Relaxed structures from a DFT study of TaH3Cp adsorbed on N-terminated ε-TaN(10-11)

They can include metastable forms and reference structures, such as a clean host or a free molecule. Learned potentials proposed many of the starting structures, and made any amorphous part.

A slab (C5H8N48Ta49), relaxed in rev-vdW-DF2 with the first 56 atoms held:
110
Lattice="10.7408 0 0 0 10.4199 0 0 0 27.5" pbc="T T F"
N 3.712 1.023 6
N 9.083 3.628 6
N 3.712 6.233 6
N 9.083 8.838 6
Ta 5.541 0 6.553
Ta 0.17 2.605 6.553
Ta 5.541 5.21 6.553
Ta 0.17 7.815 6.553
Ta 2.224 0 6.961
N 7.594 0.559 6.961
Ta 7.594 2.605 6.961
N 2.224 3.164 6.961
Ta 2.224 5.21 6.961
N 7.594 5.769 6.961
Ta 7.594 7.815 6.961
N 2.224 8.374 6.961
Ta 9.648 0 7.369
Ta 4.277 2.605 7.369
Ta 9.648 5.21 7.369
Ta 4.277 7.815 7.369
N 0.735 1.023 7.922
N 6.106 3.628 7.922
N 0.735 6.233 7.922
N 6.106 8.838 7.922
N 5.292 1.023 8.447
N 10.662 3.628 8.447
N 5.292 6.233 8.447
N 10.662 8.838 8.447
Ta 7.12 0 9
Ta 1.75 2.605 9
Ta 7.12 5.21 9
Ta 1.75 7.815 9
Ta 3.803 0 9.408
N 9.174 0.559 9.408
Ta 9.174 2.605 9.408
N 3.803 3.164 9.408
Ta 3.803 5.21 9.408
N 9.174 5.769 9.408
Ta 9.174 7.815 9.408
N 3.803 8.374 9.408
Ta 0.486 0 9.816
Ta 5.857 2.605 9.816
Ta 0.486 5.21 9.816
Ta 5.857 7.815 9.816
N 2.315 1.023 10.369
N 7.685 3.628 10.369
N 2.315 6.233 10.369
N 7.685 8.838 10.369
N 6.872 1.023 10.894
N 1.501 3.628 10.894
N 6.872 6.233 10.894
N 1.501 8.838 10.894
Ta 8.7 0 11.447
Ta 3.33 2.605 11.447
Ta 8.7 5.21 11.447
Ta 3.33 7.815 11.447
N 0.012 0.541 11.847
Ta 0.021 2.585 11.848
N 5.391 3.173 11.834
Ta 5.386 5.208 11.857
N 0.008 5.755 11.861
Ta 0.023 7.792 11.852
N 5.384 8.374 11.855
Ta 5.395 10.413 11.859
Ta 7.444 2.592 12.262
Ta 2.059 5.213 12.269
Ta 7.436 7.811 12.274
Ta 2.066 10.409 12.263
N 3.897 1.03 12.787
N 9.277 3.614 12.798
N 3.895 6.237 12.804
N 9.277 8.825 12.791
N 8.44 0.987 13.334
N 3.026 3.621 13.342
N 3.055 8.833 13.347
N 8.384 6.193 13.35
Ta 4.908 2.658 13.868
Ta 10.342 5.207 13.94
Ta 4.975 7.844 13.939
Ta 10.365 10.411 13.917
N 1.642 0.555 14.337
Ta 1.491 2.573 14.265
N 6.978 3.147 14.256
N 1.622 5.799 14.324
Ta 1.506 7.812 14.272
N 7.014 8.415 14.33
Ta 6.901 10.417 14.31
Ta 6.867 5.208 14.373
Ta 3.734 0.082 14.585
Ta 3.716 5.274 14.606
Ta 9.1 7.832 14.596
Ta 9.091 2.581 14.656
N 5.391 1.104 15.238
N 0.023 3.565 15.151
N 5.343 6.254 15.18
N 0.009 8.782 15.16
H 7.805 1.177 15.777
H 6.735 4.46 16.191
Ta 6.535 2.597 16.262
H 8.355 3.026 16.402
H 4.662 0.73 17.881
H 3.971 3.342 17.877
C 5.322 1.567 18.089
C 4.963 2.943 18.064
C 6.708 1.467 18.39
C 6.138 3.698 18.377
H 6.198 4.781 18.443
H 7.282 0.547 18.472
C 7.205 2.789 18.589
H 8.231 3.054 18.828

A slab (C5H8N48Ta49), relaxed in rev-vdW-DF2 with the first 56 atoms held:
110
Lattice="10.7408 0 0 0 10.4199 0 0 0 27.5" pbc="T T F"
N 3.712 1.023 6
N 9.083 3.628 6
N 3.712 6.233 6
N 9.083 8.838 6
Ta 5.541 0 6.553
Ta 0.17 2.605 6.553
Ta 5.541 5.21 6.553
Ta 0.17 7.815 6.553
Ta 2.224 0 6.961
N 7.594 0.559 6.961
Ta 7.594 2.605 6.961
N 2.224 3.164 6.961
Ta 2.224 5.21 6.961
N 7.594 5.769 6.961
Ta 7.594 7.815 6.961
N 2.224 8.374 6.961
Ta 9.648 0 7.369
Ta 4.277 2.605 7.369
Ta 9.648 5.21 7.369
Ta 4.277 7.815 7.369
N 0.735 1.023 7.922
N 6.106 3.628 7.922
N 0.735 6.233 7.922
N 6.106 8.838 7.922
N 5.292 1.023 8.447
N 10.662 3.628 8.447
N 5.292 6.233 8.447
N 10.662 8.838 8.447
Ta 7.12 0 9
Ta 1.75 2.605 9
Ta 7.12 5.21 9
Ta 1.75 7.815 9
Ta 3.803 0 9.408
N 9.174 0.559 9.408
Ta 9.174 2.605 9.408
N 3.803 3.164 9.408
Ta 3.803 5.21 9.408
N 9.174 5.769 9.408
Ta 9.174 7.815 9.408
N 3.803 8.374 9.408
Ta 0.486 0 9.816
Ta 5.857 2.605 9.816
Ta 0.486 5.21 9.816
Ta 5.857 7.815 9.816
N 2.315 1.023 10.369
N 7.685 3.628 10.369
N 2.315 6.233 10.369
N 7.685 8.838 10.369
N 6.872 1.023 10.894
N 1.501 3.628 10.894
N 6.872 6.233 10.894
N 1.501 8.838 10.894
Ta 8.7 0 11.447
Ta 3.33 2.605 11.447
Ta 8.7 5.21 11.447
Ta 3.33 7.815 11.447
N 0.021 0.568 11.835
N 5.382 8.356 11.847
Ta 5.391 10.4 11.848
Ta 0.016 2.603 11.857
N 5.378 3.15 11.861
Ta 5.394 5.187 11.852
N 0.014 5.769 11.855
Ta 0.024 7.808 11.859
Ta 7.429 2.608 12.269
Ta 2.066 5.206 12.274
Ta 7.437 7.804 12.263
Ta 2.074 10.407 12.262
N 3.906 1.01 12.798
N 9.265 3.632 12.804
N 3.907 6.22 12.791
N 9.268 8.845 12.787
N 8.397 1.016 13.342
N 8.426 6.228 13.347
N 3.07 8.802 13.334
N 3.013 3.588 13.35
Ta 10.278 0.053 13.869
Ta 4.972 2.602 13.94
Ta 10.345 5.24 13.939
Ta 4.995 7.806 13.917
N 1.607 0.542 14.255
N 6.992 3.194 14.324
Ta 6.876 5.208 14.272
N 1.643 5.809 14.33
Ta 1.531 7.811 14.309
N 7.012 8.37 14.338
Ta 6.861 10.388 14.265
Ta 1.496 2.603 14.372
Ta 9.086 2.67 14.606
Ta 3.729 5.227 14.596
Ta 9.105 7.897 14.585
Ta 3.721 10.396 14.656
N 5.394 0.96 15.151
N 10.713 3.649 15.18
N 5.379 6.178 15.16
N 0.022 8.918 15.238
H 2.438 8.994 15.776
H 1.355 1.857 16.189
Ta 1.167 10.412 16.262
H 2.987 0.43 16.4
H 9.269 0.488 17.843
H 10.249 8.387 17.911
C 10.297 0.205 18.052
C 0.068 9.297 18.105
C 0.635 1.093 18.353
H 0.574 2.177 18.389
C 1.454 9.361 18.415
H 2.129 8.515 18.518
C 1.797 0.316 18.587
H 2.786 0.702 18.819

A slab (C5H8N48Ta49), relaxed in rev-vdW-DF2 with the first 56 atoms held:
110
Lattice="10.7408 0 0 0 10.4199 0 0 0 27.5" pbc="T T F"
N 3.712 1.023 6
N 9.083 3.628 6
N 3.712 6.233 6
N 9.083 8.838 6
Ta 5.541 0 6.553
Ta 0.17 2.605 6.553
Ta 5.541 5.21 6.553
Ta 0.17 7.815 6.553
Ta 2.224 0 6.961
N 7.594 0.559 6.961
Ta 7.594 2.605 6.961
N 2.224 3.164 6.961
Ta 2.224 5.21 6.961
N 7.594 5.769 6.961
Ta 7.594 7.815 6.961
N 2.224 8.374 6.961
Ta 9.648 0 7.369
Ta 4.277 2.605 7.369
Ta 9.648 5.21 7.369
Ta 4.277 7.815 7.369
N 0.735 1.023 7.922
N 6.106 3.628 7.922
N 0.735 6.233 7.922
N 6.106 8.838 7.922
N 5.292 1.023 8.447
N 10.662 3.628 8.447
N 5.292 6.233 8.447
N 10.662 8.838 8.447
Ta 7.12 0 9
Ta 1.75 2.605 9
Ta 7.12 5.21 9
Ta 1.75 7.815 9
Ta 3.803 0 9.408
N 9.174 0.559 9.408
Ta 9.174 2.605 9.408
N 3.803 3.164 9.408
Ta 3.803 5.21 9.408
N 9.174 5.769 9.408
Ta 9.174 7.815 9.408
N 3.803 8.374 9.408
Ta 0.486 0 9.816
Ta 5.857 2.605 9.816
Ta 0.486 5.21 9.816
Ta 5.857 7.815 9.816
N 2.315 1.023 10.369
N 7.685 3.628 10.369
N 2.315 6.233 10.369
N 7.685 8.838 10.369
N 6.872 1.023 10.894
N 1.501 3.628 10.894
N 6.872 6.233 10.894
N 1.501 8.838 10.894
Ta 8.7 0 11.447
Ta 3.33 2.605 11.447
Ta 8.7 5.21 11.447
Ta 3.33 7.815 11.447
Ta 5.393 5.198 11.844
N 0.016 5.775 11.821
N 0.015 0.558 11.867
Ta 0.019 2.598 11.862
N 5.378 3.16 11.856
Ta 0.017 7.811 11.86
N 5.387 8.369 11.861
Ta 5.389 10.409 11.851
Ta 2.066 0.004 12.266
Ta 7.433 2.6 12.261
Ta 2.075 5.197 12.26
Ta 7.445 7.822 12.276
N 3.899 1.02 12.79
N 9.264 3.63 12.799
N 3.92 6.227 12.795
N 9.272 8.845 12.813
N 8.416 0.994 13.35
N 8.397 6.2 13.331
N 3.049 8.821 13.333
N 3.024 3.586 13.355
Ta 4.959 2.623 13.925
Ta 10.355 5.239 13.865
Ta 4.995 7.823 13.945
Ta 10.352 10.417 13.943
Ta 6.854 0.008 14.273
N 1.624 0.627 14.316
Ta 1.439 2.642 14.311
N 6.968 3.156 14.281
N 1.644 5.789 14.299
Ta 1.523 7.803 14.262
N 7.01 8.426 14.315
Ta 6.932 5.173 14.398
Ta 3.715 0.036 14.596
Ta 9.034 2.639 14.63
Ta 3.736 5.252 14.601
Ta 9.101 7.757 14.647
N 5.354 0.981 15.163
N 5.363 6.19 15.176
N 0.021 8.756 15.158
N 10.69 3.712 15.274
H 8.359 6.565 16.052
H 7.417 4.833 16.439
H 8.596 3.161 16.461
Ta 9.257 4.934 16.454
H 0.647 6.972 17.478
H 1.238 4.34 17.759
C 10.733 6.2 17.876
C 0.312 4.825 18.06
C 9.402 6.4 18.368
H 8.869 7.347 18.391
C 9.926 4.175 18.631
C 8.9 5.152 18.822
H 9.852 3.118 18.871
H 7.915 4.973 19.242
